Relaxed crystal structures

BaZnSe2 (Pnma), relaxed in r2SCAN:
{"group": "Pnma", "cell": {"a": 7.482, "b": 4.209, "c": 14.375}, "sites": [["Ba", "4c", 0.2985, 0.75, 0.1305], ["Zn", "4c", 0.7619, 0.25, 0.1371], ["Se", "4c", 0.7338, 0.75, 0.0479], ["Se", "4c", 0.0296, 0.25, 0.2362]]}

SrZnSe2 (Pnma), relaxed in r2SCAN:
{"group": "Pnma", "cell": {"a": 7.373, "b": 4.082, "c": 13.817}, "sites": [["Sr", "4c", 0.3298, 0.75, 0.138], ["Zn", "4c", 0.7838, 0.25, 0.1285], ["Se", "4c", 0.7258, 0.75, 0.0367], ["Se", "4c", 0.0524, 0.25, 0.2315]]}

BaMgSe2 (Pnma), relaxed in r2SCAN:
{"group": "Pnma", "cell": {"a": 7.598, "b": 4.307, "c": 14.606}, "sites": [["Ba", "4c", 0.3194, 0.75, 0.1324], ["Mg", "4c", 0.79, 0.25, 0.1324], ["Se", "4c", 0.7403, 0.75, 0.039], ["Se", "4c", 0.0543, 0.25, 0.2394]]}

BaZnSe2 (I-42d), relaxed in r2SCAN:
{"group": "I-42d", "cell": {"a": 7.443, "c": 8.142}, "sites": [["Ba", "4a", 0, 0, 0], ["Zn", "4b", 0, 0, 0.5], ["Se", "8d", 0.3319, 0.25, 0.125]]}

NaAlSe2 (Cc), relaxed in r2SCAN:
{"group": "Cc", "cell": {"a": 10.76, "b": 10.712, "c": 14.056, "beta": 101.07}, "sites": [["Na", "4a", 0, 0.0466, 0], ["Na", "4a", 0.0624, 0.42, 0.7535], ["Na", "4a", 0.2425, 0.2145, 0.4913], ["Na", "4a", 0.3139, 0.1625, 0.7594], ["Al", "4a", 0.1588, 0.4387, 0.0318], ["Al", "4a", 0.2065, 0.1851, 0.2202], ["Al", "4a", 0.4027, 0.1926, 0.0228], ["Al", "4a", 0.454, 0.4332, 0.2301], ["Se", "4a", 0.024, 0.4199, 0.4253], ["Se", "4a", 0.0461, 0.3115, 0.1259], ["Se", "4a", 0.0591, 0.187, 0.6266], ["Se", "4a", 0.1245, 0.0453, 0.3271], ["Se", "4a", 0.2705, 0.3371, 0.9216], ["Se", "4a", 0.2959, 0.0542, 0.112], ["Se", "4a", 0.3018, 0.4298, 0.6402], ["Se", "4a", 0.3734, 0.2872, 0.3308]]}

NaAlSe2 (Pna21), relaxed in r2SCAN:
{"group": "Pna2_1", "cell": {"a": 6.791, "b": 9.433, "c": 6.624}, "sites": [["Na", "4a", 0.4384, 0.1194, 0.495], ["Al", "4a", 0.0636, 0.126, 0.0254], ["Se", "4a", 0.03, 0.0959, 0.3825], ["Se", "4a", 0.4018, 0.1592, 0.9311]]}
